Relaxed surfaces of HfY2N2 (P63/mmc)

Miller indices refer to the conventional cell with roughly a = 3.3 Å, c = 16.7 Å. A slab's termination, or an adsorbate's site, needn't be the most stable one. Unless it was free, the lattice is the bulk crystal's, which may come from another functional.

A (10-19) slab (14 Hf, 28 N and 28 Y atoms), relaxed in r2SCAN with the first 42 atoms held:
70
Lattice="3.3703 0 0 1.6852 31.2942 0 0 0 30.5229" pbc="T T F"
Y 1.685 2.913 12.033
Y 3.37 8.78 12.145
Y 1.685 24.019 12.409
N 1.685 26.342 12.417
Hf 1.685 28.705 12.485
N 1.685 10.287 12.681
N 3.37 30.251 13.083
Hf 3.37 11.833 13.279
N 3.37 14.195 13.347
Y 3.37 16.518 13.355
Y 3.37 0.463 13.619
Y 1.685 6.33 13.731
Y 3.37 21.569 13.995
N 3.37 23.892 14.003
Hf 3.37 26.255 14.072
N 3.37 7.837 14.268
N 1.685 27.801 14.669
Hf 1.685 9.383 14.865
N 1.685 11.745 14.933
Y 1.685 14.068 14.941
Y 3.37 29.307 15.206
Y 3.37 3.88 15.317
Y 1.685 19.119 15.582
N 1.685 21.442 15.589
Hf 1.685 23.805 15.658
N 1.685 5.387 15.854
N 3.37 25.35 16.255
Hf 3.37 6.933 16.451
N 3.37 9.295 16.52
Y 3.37 11.618 16.528
Y 1.685 26.857 16.792
Y 1.685 1.43 16.903
Y 3.37 16.669 17.168
N 3.37 18.992 17.176
Hf 3.37 21.355 17.244
N 3.37 2.937 17.44
N 1.685 22.9 17.842
Hf 1.685 4.483 18.037
N 1.685 6.845 18.106
Y 1.685 9.168 18.114
Y 3.37 24.407 18.378
Y 1.685 30.274 18.49
Y 1.685 0.264 7.721
Y 1.685 28.935 9.177
N 1.685 31.214 9.268
Hf 3.37 2.289 9.494
N 1.685 3.855 9.87
Y 3.37 5.391 10.31
Y 1.685 11.343 10.529
Y 3.37 26.46 10.801
N 3.37 28.79 10.813
Hf 3.37 31.134 10.898
N 3.37 12.764 11.07
N 3.37 1.359 11.509
Hf 1.685 14.176 11.857
N 1.685 16.132 12.038
N 1.685 17.056 18.484
Hf 1.685 19.012 18.666
N 1.685 0.535 19.013
N 3.37 20.423 19.453
Hf 3.37 2.053 19.625
N 3.37 4.397 19.71
Y 3.37 6.727 19.722
Y 1.685 21.844 19.994
Y 3.37 27.797 20.213
N 1.685 29.332 20.653
Hf 3.37 30.899 21.029
N 1.685 1.974 21.255
Y 1.685 4.253 21.346
Y 3.37 1.629 22.802

A (10-19) slab (22 Hf, 44 N and 44 Y atoms), relaxed in r2SCAN with the first 42 atoms held:
110
Lattice="3.3703 0 0 1.6852 31.2942 0 0 0 36.8681" pbc="T T F"
Y 3.37 29.307 15.206
Y 3.37 3.88 15.317
Y 1.685 19.119 15.582
N 1.685 21.442 15.589
Hf 1.685 23.805 15.658
N 1.685 5.387 15.854
N 3.37 25.35 16.255
Hf 3.37 6.933 16.451
N 3.37 9.295 16.52
Y 3.37 11.618 16.528
Y 1.685 26.857 16.792
Y 1.685 1.43 16.903
Y 3.37 16.669 17.168
N 3.37 18.992 17.176
Hf 3.37 21.355 17.244
N 3.37 2.937 17.44
N 1.685 22.9 17.842
Hf 1.685 4.483 18.037
N 1.685 6.845 18.106
Y 1.685 9.168 18.114
Y 3.37 24.407 18.378
Y 1.685 30.274 18.49
Y 1.685 14.219 18.754
N 1.685 16.542 18.762
Hf 1.685 18.905 18.831
N 1.685 0.487 19.026
N 3.37 20.45 19.428
Hf 3.37 2.032 19.624
N 3.37 4.395 19.692
Y 3.37 6.718 19.7
Y 1.685 21.957 19.965
Y 3.37 27.824 20.076
Y 3.37 11.769 20.34
N 3.37 14.092 20.348
Hf 3.37 16.454 20.417
N 1.685 29.331 20.613
N 1.685 18 21.014
Hf 3.37 30.877 21.21
N 1.685 1.945 21.279
Y 1.685 4.268 21.287
Y 3.37 19.507 21.551
Y 1.685 25.374 21.662
Y 1.685 0.329 7.782
Y 1.685 28.982 9.191
N 1.685 31.265 9.324
Hf 3.37 2.326 9.595
N 1.685 3.875 9.949
Y 3.37 5.417 10.321
Y 1.685 11.326 10.521
Y 3.37 26.474 10.786
N 3.37 28.808 10.818
Hf 3.37 31.168 10.946
N 3.37 12.731 11.121
N 3.37 1.407 11.583
N 1.685 16.09 11.729
Hf 1.685 14.118 11.888
Y 3.37 8.77 12.074
Y 1.685 2.997 12.168
Y 1.685 24.018 12.383
N 1.685 26.354 12.411
Hf 1.685 28.701 12.477
N 1.685 10.273 12.636
Y 3.37 16.789 12.865
N 3.37 30.242 13.102
Hf 3.37 11.763 13.321
N 3.37 14.167 13.398
Y 3.37 0.466 13.658
Y 1.685 6.328 13.692
Y 3.37 21.538 13.96
N 3.37 23.892 14.005
Hf 3.37 26.252 14.057
N 3.37 7.835 14.237
N 1.685 27.8 14.671
Hf 1.685 9.367 14.85
N 1.685 11.736 14.955
Y 1.685 14.136 14.973
Y 1.685 9.251 21.895
N 1.685 11.651 21.913
Hf 1.685 14.02 22.018
N 3.37 26.881 22.197
N 3.37 15.552 22.631
Hf 1.685 28.429 22.811
Y 3.37 1.849 22.908
N 1.685 30.789 22.863
Y 1.685 17.059 23.176
Y 3.37 22.921 23.21
N 3.37 9.22 23.47
Hf 3.37 11.624 23.547
N 1.685 24.439 23.766
Y 3.37 6.598 24.003
N 1.685 13.114 24.232
Hf 3.37 25.98 24.391
N 3.37 28.327 24.457
Y 3.37 30.663 24.485
Y 1.685 20.39 24.7
Y 3.37 14.617 24.794
Hf 1.685 9.269 24.98
N 1.685 7.297 25.14
N 3.37 21.98 25.285
N 3.37 10.656 25.747
Hf 1.685 23.514 25.923
N 1.685 25.873 26.05
Y 1.685 28.207 26.082
Y 1.685 12.061 26.348
Y 3.37 17.97 26.547
N 1.685 19.512 26.919
Hf 3.37 21.061 27.273
N 3.37 23.416 27.544
Y 3.37 25.699 27.677
Y 1.685 23.059 29.086

A (10-10) slab (8 Hf, 16 N and 16 Y atoms), relaxed in r2SCAN:
40
Lattice="3.3703 0 0 0 17.0078 0 0 0 26.9751" pbc="T T F"
Hf 0 12.756 8.008
Y 1.685 2.039 8.488
Y 1.685 6.465 8.488
N 1.685 11.409 8.609
N 1.685 14.103 8.609
Y 0 10.029 9.414
Y 0 15.483 9.414
N 0 2.892 9.693
N 0 5.612 9.693
Hf 1.685 12.756 10.595
Hf 1.685 4.252 10.736
N 0 11.377 11.483
N 0 14.135 11.483
Y 0 1.588 11.558
Y 0 6.916 11.558
Y 1.685 10.143 12.456
Y 1.685 15.368 12.456
N 1.685 2.885 12.56
N 1.685 5.618 12.56
Hf 0 12.756 13.447
Hf 0 4.252 13.528
N 1.685 11.389 14.415
N 1.685 14.122 14.415
Y 1.685 1.64 14.519
Y 1.685 6.864 14.519
Y 0 10.092 15.417
Y 0 15.419 15.417
N 0 2.873 15.492
N 0 5.631 15.492
Hf 1.685 12.756 16.239
Hf 1.685 4.252 16.38
N 0 11.396 17.282
N 0 14.116 17.282
Y 0 1.525 17.561
Y 0 6.979 17.561
N 1.685 2.905 18.366
N 1.685 5.599 18.366
Y 1.685 10.543 18.487
Y 1.685 14.969 18.487
Hf 0 4.252 18.967

A (30-32) slab (22 Hf, 44 N and 44 Y atoms), relaxed in r2SCAN with the first 48 atoms held:
110
Lattice="3.3703 0 0 0 51.3564 0 0 0 27.8661" pbc="T T F"
N 1.685 5.004 11.669
N 0 13.564 11.669
Y 0 31.944 11.813
Y 1.685 40.503 11.813
Y 1.685 9.526 12.186
Y 0 18.086 12.186
N 0 36.466 12.331
N 1.685 45.025 12.331
Hf 0 3.561 12.483
Hf 1.685 29.239 12.483
N 0 39.131 12.636
N 1.685 47.691 12.636
Y 1.685 14.714 12.78
Y 0 23.274 12.78
Y 1.685 0.856 13.153
Y 0 43.653 13.153
N 1.685 19.236 13.297
N 0 27.796 13.297
Hf 0 12.01 13.45
Hf 1.685 37.688 13.45
N 1.685 21.902 13.602
N 0 30.461 13.602
Y 1.685 6.044 13.746
Y 0 48.841 13.746
Y 1.685 26.424 14.12
Y 0 34.983 14.12
N 0 2.007 14.264
N 1.685 10.566 14.264
Hf 0 20.458 14.416
Hf 1.685 46.137 14.416
N 0 4.672 14.569
N 1.685 13.232 14.569
Y 1.685 31.612 14.713
Y 0 40.171 14.713
Y 0 9.195 15.086
Y 1.685 17.754 15.086
N 1.685 36.134 15.23
N 0 44.693 15.23
Hf 1.685 3.229 15.383
Hf 0 28.907 15.383
N 1.685 38.799 15.535
N 0 47.359 15.535
Y 0 14.382 15.68
Y 1.685 22.942 15.68
Y 0 0.525 16.053
Y 1.685 43.322 16.053
N 0 18.905 16.197
N 1.685 27.464 16.197
Hf 0 12.587 8.045
Y 0 35.932 8.291
N 1.685 11.181 8.496
Y 0 40.502 8.728
N 1.685 13.864 8.81
Hf 1.685 46.746 9.012
Y 1.685 18.785 9.167
Y 0 9.778 9.254
N 1.685 36.77 9.469
N 0 45.339 9.463
Y 1.685 23.266 9.682
Y 0 15.151 9.756
N 1.685 39.466 9.786
N 0 48.011 9.766
Hf 0 29.526 9.933
Y 0 1.48 10.133
Y 1.685 43.885 10.116
N 0 19.543 10.44
N 1.685 28.1 10.394
Hf 1.685 12.325 10.626
Y 0 6.203 10.693
N 1.685 30.756 10.714
Hf 0 37.994 10.654
Y 1.685 49.281 10.735
N 0 22.239 10.752
Y 0 26.666 11.079
Y 1.685 35.275 11.216
N 1.685 2.312 11.369
N 0 10.856 11.377
Hf 1.685 20.777 11.611
Hf 0 46.455 11.588
Hf 1.685 11.691 16.255
Hf 0 37.37 16.278
N 0 21.612 16.489
N 1.685 30.157 16.497
Y 1.685 48.55 16.65
Y 0 5.803 16.787
N 0 10.229 17.114
Y 1.685 34.544 17.131
N 1.685 1.712 17.152
Hf 1.685 20.143 17.24
Y 0 26.265 17.173
Hf 0 45.83 17.212
N 0 12.925 17.426
N 1.685 4.368 17.472
Y 0 30.988 17.733
Y 1.685 39.939 17.75
Hf 0 2.943 17.933
Y 0 17.317 18.11
N 0 35.814 18.1
N 1.685 44.358 18.08
Y 1.685 9.202 18.184
N 0 38.486 18.403
N 1.685 47.054 18.397
Y 0 22.69 18.613
Y 1.685 13.684 18.699
Hf 1.685 37.079 18.854
N 1.685 18.604 19.056
Y 0 43.322 19.138
N 1.685 21.287 19.37
Y 0 47.893 19.575
Hf 0 19.881 19.821

A (21-30) slab (20 Hf, 40 N and 40 Y atoms), relaxed in r2SCAN:
100
Lattice="8.917 0 0 0 17.0078 0 0 0 26.3319" pbc="T T F"
Y 1.698 2.13 7.848
Y 1.698 6.374 7.848
Y 4.04 10.462 8.067
Hf 0.488 12.756 8.076
Y 4.04 15.05 8.067
N 2.093 11.344 8.288
N 2.093 14.168 8.288
N 3.488 2.857 8.738
N 3.488 5.647 8.738
Y 7.395 1.916 8.915
Y 7.395 6.588 8.915
Hf 5.025 4.252 9.015
Hf 6.269 12.756 8.973
N 7.999 11.418 9.142
N 7.999 14.093 9.142
Y 0.844 9.93 9.368
Y 0.844 15.582 9.368
N 0.415 2.849 9.554
N 0.415 5.655 9.554
Hf 2.749 12.756 9.93
Hf 2.256 4.252 10.141
N 4.779 11.399 10.084
N 4.779 14.113 10.084
Y 4.167 1.473 10.268
Y 4.167 7.031 10.268
Y 6.665 10.082 10.478
Y 6.665 15.429 10.478
N 6.048 2.878 10.589
N 6.048 5.626 10.589
Hf 8.021 4.252 11.007
Hf 8.628 12.756 11.021
N 1.573 11.386 11.317
N 1.573 14.126 11.317
Y 0.962 1.593 11.37
Y 0.962 6.911 11.37
Y 3.51 10.17 11.606
Y 3.51 15.341 11.606
N 2.868 2.871 11.781
N 2.868 5.633 11.781
Hf 5.438 12.756 12.007
Hf 4.795 4.252 12.107
Y 6.711 1.629 12.429
Y 6.711 6.875 12.429
N 7.305 11.379 12.405
N 7.305 14.133 12.405
N 8.598 2.897 12.838
N 8.598 5.607 12.838
Y 0.301 10.115 12.751
Y 0.301 15.397 12.751
Hf 2.249 12.756 13.134
Hf 1.573 4.252 13.198
N 4.141 11.401 13.493
N 4.141 14.111 13.493
Y 3.521 1.611 13.58
Y 3.521 6.893 13.58
N 5.434 2.875 13.927
N 5.434 5.629 13.927
Y 6.028 10.133 13.903
Y 6.028 15.379 13.903
Hf 7.943 12.756 14.225
Hf 7.301 4.252 14.325
N 0.954 11.375 14.551
N 0.954 14.137 14.551
Y 0.312 1.666 14.726
Y 0.312 6.838 14.726
N 2.248 2.882 15.015
N 2.248 5.622 15.015
Y 2.859 10.097 14.962
Y 2.859 15.415 14.962
Hf 4.111 4.252 15.311
Hf 4.718 12.756 15.325
N 6.69 11.382 15.743
N 6.69 14.13 15.743
Y 6.074 1.579 15.854
Y 6.074 6.925 15.854
Y 8.572 9.977 16.064
Y 8.572 15.535 16.064
N 7.959 2.895 16.248
N 7.959 5.609 16.248
Hf 1.565 12.756 16.191
Hf 1.072 4.252 16.402
N 3.407 11.353 16.778
N 3.407 14.159 16.778
Y 2.978 1.426 16.964
Y 2.978 7.078 16.964
N 4.739 2.914 17.19
N 4.739 5.59 17.19
Hf 7.713 12.756 17.317
Hf 6.47 4.252 17.359
Y 5.344 10.419 17.417
Y 5.344 15.092 17.417
N 0.334 11.361 17.594
N 0.334 14.15 17.594
N 1.729 2.84 18.044
N 1.729 5.664 18.044
Y 8.698 1.958 18.265
Hf 3.333 4.252 18.256
Y 8.698 6.546 18.265
Y 2.123 10.634 18.484
Y 2.123 14.877 18.484

A (21-33) slab (20 Hf, 40 N and 40 Y atoms), relaxed in r2SCAN:
100
Lattice="8.917 0 0 0.6369 17.3269 0 0 0 26.0338" pbc="T T F"
Y 7.533 1.948 7.405
Y 1.771 6.435 7.412
N 3.417 5.103 7.917
Hf 5.21 4.086 7.994
Y 7.326 15.055 8.341
Y 7.411 6.358 8.42
N 5.658 13.723 8.377
N 0.362 2.567 8.497
Y 3.959 10.005 8.497
Y 4.303 1.243 8.569
N 0.44 5.318 8.812
N 2.107 11.026 8.891
Hf 0.51 12.498 8.933
Hf 2.168 3.789 9.103
N 6.167 2.375 9.294
Y 4.009 14.822 9.394
N 2.08 13.729 9.516
Y 0.989 0.898 9.736
Y 0.794 9.487 9.679
N 6.05 5.012 9.849
Y 4.14 6.383 9.754
N 8.005 11.003 9.756
Hf 6.172 12.401 9.795
Hf 8.018 3.624 10.029
N 7.985 13.643 10.253
N 2.868 2.094 10.379
N 4.694 10.74 10.582
Y 6.623 9.436 10.709
Y 6.748 0.734 10.771
Hf 2.768 12.06 10.789
Y 0.971 6.131 10.887
Hf 4.82 3.36 11.033
N 2.89 4.776 10.986
Y 0.89 14.849 10.963
N 4.752 13.374 11.268
N 8.627 1.92 11.475
Y 3.553 0.48 11.836
Y 6.716 5.891 11.897
Y 3.474 9.193 11.894
N 1.538 10.475 11.86
Hf 8.58 11.884 11.86
Y 6.647 14.56 11.94
Hf 1.615 3.155 12.124
N 8.609 4.573 12.069
N 5.471 1.667 12.495
N 1.548 13.143 12.485
N 7.266 10.264 12.898
Hf 5.401 11.661 12.852
Y 3.567 5.636 13.014
Y 9.171 8.951 13.02
Y 3.499 14.276 12.978
Y 0.323 0.312 13.056
N 5.473 4.323 13.135
Hf 7.338 2.926 13.181
N 2.274 1.445 13.549
N 7.267 12.92 13.539
Hf 2.207 11.433 13.909
N 4.129 10.015 13.965
Y 6.092 0.028 14.094
Y 0.347 5.395 14.14
Y 6.023 8.697 14.137
Hf 4.158 2.704 14.173
N 2.284 4.112 14.174
Y 9.185 14.108 14.198
N 4.111 12.667 14.559
N 7.987 1.213 14.765
N 0.932 9.811 15.048
Hf 7.919 11.228 15.001
Y 2.851 8.456 15.147
Y 3.568 17.065 15.071
Hf 1.054 2.528 15.245
Y 6.115 5.151 15.325
Y 5.99 13.854 15.263
N 8.045 3.847 15.451
N 0.954 12.493 15.655
N 4.753 0.945 15.781
Hf 4.721 10.963 16.005
Hf 6.566 2.186 16.238
N 6.689 9.576 16.185
N 4.733 3.585 16.278
Y 8.598 8.204 16.28
Y 2.833 13.69 16.298
Y 3.027 5.101 16.355
N 1.742 0.858 16.518
Y 9.367 17.092 16.639
N 6.572 12.213 16.74
Hf 1.654 10.799 16.931
Hf 3.312 2.089 17.101
N 1.715 3.561 17.143
N 3.381 9.27 17.222
Y 8.779 4.582 17.537
N 3.459 12.02 17.537
Y 8.436 13.344 17.465
Y 5.327 8.229 17.614
N 7.08 0.864 17.657
Y 6.05 16.86 17.693
Hf 7.529 10.502 18.04
N 0.404 9.485 18.117
Y 2.051 8.152 18.622
Y 5.206 12.64 18.629

A (10-12) slab (8 Hf, 16 N and 16 Y atoms), relaxed in r2SCAN with the first 14 atoms held:
40
Lattice="3.3703 0 0 0 17.9818 0 0 0 26.3428" pbc="T T F"
Y 1.685 8.016 11.404
N 0 0.226 11.816
N 0 12.07 11.766
Y 1.685 4.28 12.178
N 0 2.764 12.687
Y 1.685 12.955 13.099
Hf 1.685 1.179 13.171
Hf 0 10.17 13.171
Y 0 16.376 13.244
N 1.685 8.585 13.656
Y 0 7.069 14.164
N 1.685 11.123 14.527
N 1.685 17.26 14.576
Y 0 3.333 14.939
Y 0 0.545 7.768
Hf 0 11.815 7.969
N 1.685 10.349 8.136
Y 0 8.835 8.592
N 1.685 12.897 8.978
N 1.685 1.179 9.084
Y 0 5.108 9.25
N 1.685 3.776 9.977
Y 0 13.927 10.182
Hf 0 2.109 10.488
Hf 1.685 11.051 10.465
Y 1.685 17.303 10.471
N 0 9.481 10.898
N 1.685 1.868 15.445
Hf 0 0.298 15.878
Hf 1.685 9.24 15.855
Y 0 12.028 15.872
Y 1.685 15.404 16.161
N 0 7.573 16.366
Y 1.685 6.241 17.093
N 0 10.17 17.259
N 0 16.433 17.364
Y 1.685 2.514 17.751
N 0 1 18.207
Hf 1.685 17.516 18.374
Y 1.685 10.804 18.575

A (21-32) slab (20 Hf, 40 N and 40 Y atoms), relaxed in r2SCAN:
100
Lattice="8.917 0 0 -2.5477 17.1504 0 0 0 26.2598" pbc="T T F"
Y 7.448 6.355 7.604
Y 4.312 1.855 7.883
Y 4.214 14.944 7.954
N 2.515 13.684 8.078
N 0.176 5.063 8.199
Hf 1.972 4.056 8.343
Y 0.844 9.998 8.429
Y 4.171 6.354 8.627
N -1.009 11.044 8.746
Hf 6.32 12.511 8.683
N 6.025 2.581 8.949
Y 0.902 14.895 9.026
Y 1.032 1.26 9.08
N 6.119 5.341 9.079
N -1.018 13.786 9.192
Hf 7.838 3.83 9.47
Y 6.6 9.56 9.645
N 4.892 11.074 9.617
Hf 3.042 12.464 9.582
N 2.912 2.429 9.751
Y 0.899 6.462 9.949
N 4.858 13.731 9.947
N 2.807 5.096 10.136
Y 6.671 0.979 10.276
Hf 4.766 3.717 10.405
N 1.579 10.871 10.461
Y -2.222 15.015 10.525
Hf -0.345 12.21 10.581
Y 3.508 9.568 10.674
N 8.537 2.23 10.858
N 1.63 13.545 10.985
Y 6.639 6.282 11.097
Y 3.482 0.88 11.325
N -0.358 4.938 11.283
Hf 1.573 3.532 11.422
Hf 5.462 12.086 11.644
Y 3.526 14.767 11.575
N -1.579 10.685 11.749
Y 0.355 9.411 11.866
N 5.375 2.102 11.957
Y 3.47 6.105 12.123
N -1.559 13.387 12.178
N 5.364 4.795 12.378
Y 0.304 0.754 12.453
Hf 7.278 3.392 12.529
Y 0.374 14.573 12.635
Hf 2.279 11.936 12.668
N 4.144 10.54 12.8
N 2.233 1.934 12.996
Y 6.051 9.239 13.009
Y 0.318 5.924 13.251
N 4.137 13.229 13.264
N 2.225 4.623 13.46
Y 5.996 0.591 13.624
Hf 4.09 3.227 13.592
Hf -0.909 11.772 13.731
Y 6.066 14.41 13.807
N 1.005 10.369 13.882
N 7.929 1.776 14.082
Y 2.899 9.058 14.137
N 0.994 13.061 14.303
Y 6.015 5.752 14.394
N 7.948 4.478 14.511
Hf 0.907 3.078 14.615
Y 2.843 0.397 14.685
Hf 4.797 11.631 14.838
Y 2.887 14.284 14.935
N 6.727 10.225 14.977
Y -0.27 8.881 15.163
N 4.739 1.618 15.275
N 6.749 12.933 15.402
Y 2.862 5.595 15.585
Y 8.591 0.149 15.734
Hf 6.714 2.953 15.678
N 4.791 4.293 15.799
Hf 1.604 11.446 15.855
Y -0.301 14.184 15.984
N 3.562 10.068 16.124
N 1.511 1.432 16.313
Y 5.47 8.702 16.311
N 3.457 12.735 16.509
N 1.477 4.09 16.643
Y -0.23 5.603 16.614
Hf 3.328 2.7 16.677
Hf -1.469 11.333 16.79
N 7.387 1.377 17.068
Y 5.467 0.268 17.234
N 0.251 9.822 17.181
Y 5.337 13.903 17.18
N 0.344 12.582 17.311
N 7.379 4.12 17.514
Hf 0.049 2.653 17.577
Y 2.198 8.81 17.633
Y 5.525 5.165 17.831
Hf 4.397 11.107 17.917
N 6.193 10.1 18.061
N 3.854 1.479 18.182
Y 2.155 0.219 18.305
Y 2.057 13.309 18.377
Y -1.079 8.808 18.656

A (30-31) slab (22 Hf, 44 N and 44 Y atoms), relaxed in r2SCAN with the first 48 atoms held:
110
Lattice="3.3703 0 0 1.6852 51.1069 0 0 0 27.4417" pbc="T T F"
N 3.37 11.174 11.459
Hf 1.685 29.548 11.535
N 3.37 13.852 11.612
Y 3.37 49.191 11.684
N 1.685 2.628 11.944
Y 3.37 18.396 11.872
Hf 1.685 38.038 12.021
N 1.685 5.306 12.098
Y 3.37 23.609 12.17
Y 1.685 9.851 12.358
N 3.37 28.154 12.43
Hf 1.685 46.529 12.507
N 3.37 30.832 12.583
Y 1.685 15.064 12.656
Y 3.37 35.376 12.843
N 1.685 19.608 12.916
Hf 3.37 3.912 12.992
N 1.685 22.287 13.069
Y 3.37 40.589 13.141
Y 1.685 26.831 13.329
N 3.37 45.134 13.401
Hf 3.37 12.402 13.478
Y 1.685 32.044 13.627
N 3.37 47.812 13.555
Y 1.685 1.25 13.815
N 1.685 36.588 13.887
Hf 3.37 20.892 13.964
N 1.685 39.267 14.04
Y 1.685 6.463 14.113
Y 1.685 43.811 14.3
N 1.685 11.007 14.373
Hf 3.37 29.382 14.449
N 1.685 13.685 14.526
Y 1.685 49.024 14.598
Y 1.685 18.23 14.786
N 3.37 2.461 14.858
Hf 3.37 37.872 14.935
N 3.37 5.14 15.012
Y 1.685 23.443 15.084
Y 3.37 9.684 15.272
N 1.685 27.987 15.344
Hf 3.37 46.362 15.421
N 1.685 30.665 15.497
Y 3.37 14.897 15.57
N 3.37 19.441 15.83
Y 1.685 35.21 15.757
Hf 1.685 3.745 15.906
N 3.37 22.12 15.983
Y 1.685 1.914 7.927
Hf 3.37 12.718 8.048
Y 1.685 6.456 8.109
N 1.685 11.338 8.577
N 1.685 14.024 8.731
Y 1.685 18.93 8.819
Hf 3.37 29.692 8.976
N 3.37 2.789 9.072
Y 1.685 23.43 9.078
N 3.37 5.5 9.237
Y 3.37 9.923 9.308
N 1.685 28.313 9.51
Y 3.37 15.347 9.624
N 1.685 31.001 9.665
Y 1.685 35.853 9.78
Hf 3.37 46.674 9.944
N 3.37 19.757 10.047
Y 1.685 40.462 10.039
Hf 1.685 4.082 10.195
N 3.37 22.467 10.202
Y 3.37 26.904 10.275
N 1.685 45.277 10.483
Hf 1.685 12.566 10.638
Y 3.37 32.312 10.585
N 1.685 47.945 10.656
Y 3.37 1.387 10.892
N 3.37 36.733 10.982
Hf 1.685 21.053 11.147
N 3.37 39.456 11.143
Y 3.37 6.685 11.183
Y 3.37 43.886 11.248
Y 1.685 40.514 16.194
Hf 1.685 12.24 16.295
Y 3.37 26.609 16.259
N 1.685 44.945 16.299
Y 3.37 31.906 16.55
N 1.685 47.668 16.46
Hf 1.685 20.728 16.804
N 3.37 36.455 16.786
Y 3.37 0.981 16.856
N 3.37 39.123 16.958
Y 3.37 6.389 17.167
N 3.37 10.826 17.24
Hf 1.685 29.211 17.247
N 3.37 13.536 17.395
Y 3.37 43.939 17.403
Hf 1.685 37.727 17.498
Y 3.37 48.547 17.661
N 1.685 2.293 17.777
Y 3.37 17.946 17.818
N 1.685 4.98 17.931
Y 3.37 23.371 18.134
N 3.37 27.794 18.205
Y 1.685 9.863 18.364
N 3.37 30.504 18.369
Hf 3.37 3.602 18.466
Y 1.685 14.364 18.622
N 1.685 19.27 18.711
N 1.685 21.956 18.865
Y 1.685 26.837 19.333
Hf 3.37 20.576 19.393
Y 1.685 31.379 19.515

A (10-13) slab (8 Hf, 16 N and 16 Y atoms), relaxed in r2SCAN:
40
Lattice="3.3703 0 0 1.6852 19.1296 0 0 0 26.6146" pbc="T T F"
N 1.685 11.542 8.127
Y 3.37 12.656 8.857
N 3.37 8.328 9.196
Hf 1.685 9.89 9.212
Y 1.685 3.021 9.273
Y 1.685 6.802 9.344
Y 1.685 16.478 9.456
N 3.37 1.512 9.713
Hf 3.37 19.116 10.14
N 3.37 10.685 10.515
N 3.37 16.949 11.004
Hf 3.37 8.573 11.619
N 1.685 6.954 11.72
Y 3.37 5.383 11.946
Y 1.685 11.397 11.93
Y 3.37 1.804 12.063
Y 3.37 14.918 12.053
N 1.685 0.174 12.351
Hf 1.685 17.675 12.508
N 1.685 9.328 13.088
N 1.685 15.571 13.526
Hf 1.685 7.224 14.107
N 3.37 5.595 14.263
Y 1.685 3.965 14.551
Y 3.37 9.981 14.562
Y 1.685 0.386 14.668
Y 1.685 13.502 14.685
N 1.685 17.945 14.895
Hf 3.37 16.326 14.996
N 3.37 7.95 15.61
N 3.37 14.214 16.099
Hf 3.37 5.782 16.475
N 1.685 4.257 16.901
Y 1.685 8.421 17.158
Y 3.37 2.748 17.342
Y 1.685 18.096 17.27
Hf 1.685 15.009 17.402
N 3.37 16.571 17.419
Y 3.37 12.243 17.758
N 1.685 13.357 18.488
